Relaxed structures: I41/amd BaCu2O2(001) on Fd-3m CoCr2O4(100)

1 cell of BaCu2O2(001) on 1 of CoCr2O4(100), with [010] along [011]; the film is strained by +3.1% and +3.1% in the plane and −2.3% along its normal. The learned potential PET-MAD placed the film on the substrate, for up to three pairs of terminations. DFT then relaxed up to 6 Å on each side of the interface, with the rest of the substrate held and the rest of the film rigid, and the same atoms of each slab alone.

The interface (8 Ba, 9 Co, 18 Cr, 16 Cu and 52 O atoms), relaxed in r2SCAN+rVV10:
103
Lattice="5.8707 0 0 0 5.8707 0 0 0 51.2" pbc="T T F"
O 4.264 0.396 6.551
O 1.461 2.316 6.939
Cr 2.861 1.28 7.021
Co 5.339 0.039 8.021
Cr 1.395 2.934 8.743
O 2.88 4.177 8.873
O 2.974 1.539 8.955
O 5.774 4.269 8.965
O 5.75 1.637 9.102
Cr 4.267 2.959 9.191
Co 2.92 5.746 10.03
O 1.301 2.946 10.91
Cr 0.012 1.48 11.065
O 4.528 2.964 11.069
Cr 0.025 4.402 11.067
O 1.327 5.868 11.154
O 4.547 5.855 11.153
Co 2.854 2.935 12.105
Cr 1.468 0 13.143
Cr 4.403 0 13.143
O 0 1.339 13.052
O 0 4.532 13.052
O 2.935 1.339 13.234
O 2.935 4.532 13.234
Co 0 2.935 14.181
O 1.596 0 15.128
O 4.275 0 15.128
Cr 2.935 1.468 15.219
Cr 2.935 4.403 15.219
O 1.596 2.935 15.309
O 4.275 2.935 15.309
Co 0 0 16.256
O 2.935 1.596 17.203
O 2.935 4.275 17.203
Cr 1.468 2.935 17.294
Cr 4.403 2.935 17.294
O 0 1.596 17.385
O 0 4.275 17.385
Co 2.935 0 18.332
O 1.339 2.935 19.279
O 4.532 2.935 19.279
Cr 0 1.468 19.37
Cr 0 4.403 19.37
O 1.339 0 19.461
O 4.532 0 19.461
Co 2.936 2.92 20.402
Cr 1.475 0.014 21.427
O 5.868 1.34 21.358
O 0.002 4.537 21.356
Cr 4.404 0.005 21.459
O 2.945 1.319 21.478
O 2.944 4.531 21.54
Co 0.047 2.939 22.501
O 1.609 5.867 23.404
Cr 2.871 4.371 23.47
O 4.249 5.842 23.462
Cr 2.917 1.483 23.575
O 1.636 2.941 23.555
O 4.266 2.971 23.691
Co 0.053 0.045 24.501
Cr 4.842 3.02 25.461
O 5.562 1.466 25.694
O 0.121 4.376 25.721
Cu 1.827 3.782 26.235
O 3.552 3.312 26.707
Ba 4.082 0.114 27.318
O 1.56 0.2 27.797
Cu 1.084 1.634 28.752
Cu 1.099 4.646 28.784
O 0.64 3.133 29.68
Ba 3.923 3.09 29.758
O 3.999 0.206 29.912
Cu 2.517 0.179 30.984
Cu 5.465 0.183 30.985
O 1.053 0.175 32.074
Ba 1.052 3.111 32.204
O 3.989 3.108 32.335
Cu 3.986 1.641 33.429
Cu 3.986 4.575 33.429
O 3.987 0.173 34.523
Ba 1.052 0.177 34.654
O 1.053 3.115 34.783
Cu 2.521 3.112 35.878
Cu 5.457 3.114 35.878
O 3.989 3.11 36.971
Ba 3.987 0.176 37.102
O 1.053 0.172 37.233
Cu 1.051 1.64 38.327
Cu 1.051 4.576 38.327
O 1.052 3.109 39.42
Ba 3.988 3.112 39.552
O 3.988 0.18 39.681
Cu 2.535 0.199 40.823
Cu 5.44 0.199 40.818
O 1.046 0.193 41.917
Ba 1.064 3.165 42.019
O 3.842 3.166 42.047
Cu 3.909 1.628 43.052
Cu 3.905 4.688 43.06
O 3.849 0.215 44.185
Cu 5.077 3.214 44.508
Ba 1.101 0.272 44.601
O 0.933 2.72 44.567

The strained slab of I41/amd BaCu2O2(001) alone (8 Ba, 16 Cu and 16 O atoms), relaxed in r2SCAN+rVV10:
40
Lattice="5.8707 0 0 0 5.8707 0 0 0 30.72" pbc="T T F"
O 3.841 3.424 6.65
Ba 4.005 0.058 6.672
Cu 2.106 3.005 6.71
O 0.877 0.122 7.045
Cu 0.94 1.534 8.147
Cu 0.941 4.574 8.169
O 0.901 3.04 9.174
Ba 3.982 3.05 9.219
O 3.959 0.132 9.32
Cu 5.443 0.149 10.42
Cu 2.486 0.151 10.421
O 1.034 0.179 11.549
Ba 1.032 3.116 11.679
O 3.969 3.112 11.811
Cu 3.966 1.646 12.905
Cu 3.967 4.58 12.905
O 3.967 0.178 13.998
Ba 1.033 0.182 14.13
O 1.033 3.12 14.258
Cu 2.501 3.117 15.354
Cu 5.438 3.119 15.354
O 3.969 3.114 16.447
Ba 3.968 0.181 16.577
O 1.034 0.177 16.708
Cu 1.031 1.644 17.803
Cu 1.031 4.581 17.803
O 1.032 3.113 18.896
Ba 3.968 3.117 19.027
O 3.969 0.185 19.156
Cu 2.515 0.203 20.298
Cu 5.42 0.204 20.294
O 1.026 0.197 21.393
Ba 1.045 3.169 21.495
O 3.822 3.17 21.523
Cu 3.89 1.633 22.528
Cu 3.886 4.693 22.535
O 3.829 0.22 23.661
O 0.914 2.724 24.042
Cu 5.058 3.218 23.984
Ba 1.082 0.277 24.076

The interface (8 Ba, 9 Co, 18 Cr, 16 Cu and 52 O atoms), relaxed in r2SCAN+rVV10:
103
Lattice="5.8707 0 0 0 5.8707 0 0 0 51.2" pbc="T T F"
O 4.358 5.596 6.634
O 1.274 0.943 6.657
Cr 2.889 0.494 7
Co 5.846 0.055 7.691
O 2.992 1.593 8.747
O 2.875 4.175 8.798
Cr 1.483 2.883 8.944
O 0.007 4.242 8.925
O 5.824 1.663 9.006
Cr 4.352 2.994 8.997
Co 2.94 5.802 9.931
O 1.328 2.924 10.907
O 4.535 2.963 10.931
Cr 5.854 1.473 10.984
Cr 0.02 4.411 10.966
O 1.333 0.003 11.063
O 4.54 5.866 11.066
Co 2.923 2.937 12.042
O 0 1.339 12.968
O 0 4.532 12.968
Cr 1.468 0 13.059
Cr 4.403 0 13.059
O 2.935 1.339 13.149
O 2.935 4.532 13.149
Co 0 2.935 14.096
O 1.596 0 15.043
O 4.275 0 15.043
Cr 2.935 1.468 15.134
Cr 2.935 4.403 15.134
O 1.596 2.935 15.225
O 4.275 2.935 15.225
Co 0 0 16.172
O 2.935 1.596 17.119
O 2.935 4.275 17.119
Cr 1.468 2.935 17.21
Cr 4.403 2.935 17.21
O 0 1.596 17.301
O 0 4.275 17.301
Co 2.935 0 18.248
O 1.339 2.935 19.195
O 4.532 2.935 19.195
Cr 0 1.468 19.285
Cr 0 4.403 19.285
O 1.339 0 19.376
O 4.532 0 19.376
Co 2.936 2.92 20.325
Cr 1.476 0.015 21.346
O 5.869 1.341 21.271
O 0.002 4.536 21.269
Cr 4.404 0.005 21.377
O 2.945 1.317 21.392
O 2.944 4.532 21.456
Co 0.047 2.94 22.421
O 1.608 5.866 23.32
Cr 2.871 4.372 23.392
O 4.25 5.848 23.378
Cr 2.919 1.484 23.497
O 1.637 2.94 23.471
O 4.269 2.977 23.611
Co 0.054 0.048 24.422
Cr 4.842 3.026 25.383
O 5.561 1.47 25.611
O 0.126 4.378 25.641
Cu 1.833 3.788 26.156
O 3.556 3.317 26.635
Ba 4.087 0.122 27.243
O 1.564 0.216 27.72
Cu 1.087 1.65 28.674
Cu 1.103 4.662 28.707
O 0.644 3.149 29.603
Ba 3.927 3.102 29.682
O 4.003 0.225 29.836
Cu 2.521 0.196 30.908
Cu 5.468 0.2 30.91
O 1.057 0.191 31.997
Ba 1.055 3.128 32.128
O 3.992 3.124 32.259
Cu 3.989 1.657 33.353
Cu 3.99 4.591 33.353
O 3.99 0.19 34.447
Ba 1.056 0.193 34.578
O 1.056 3.132 34.707
Cu 2.524 3.129 35.802
Cu 5.461 3.13 35.802
O 3.992 3.126 36.895
Ba 3.991 0.192 37.026
O 1.057 0.189 37.157
Cu 1.054 1.656 38.251
Cu 1.054 4.593 38.251
O 1.055 3.125 39.344
Ba 3.991 3.128 39.476
O 3.992 0.196 39.605
Cu 2.538 0.215 40.747
Cu 5.443 0.216 40.742
O 1.049 0.209 41.841
Ba 1.068 3.181 41.943
O 3.845 3.182 41.971
Cu 3.913 1.644 42.976
Cu 3.909 4.704 42.984
O 3.852 0.231 44.109
Cu 5.081 3.23 44.433
Ba 1.105 0.288 44.525
O 0.937 2.736 44.491
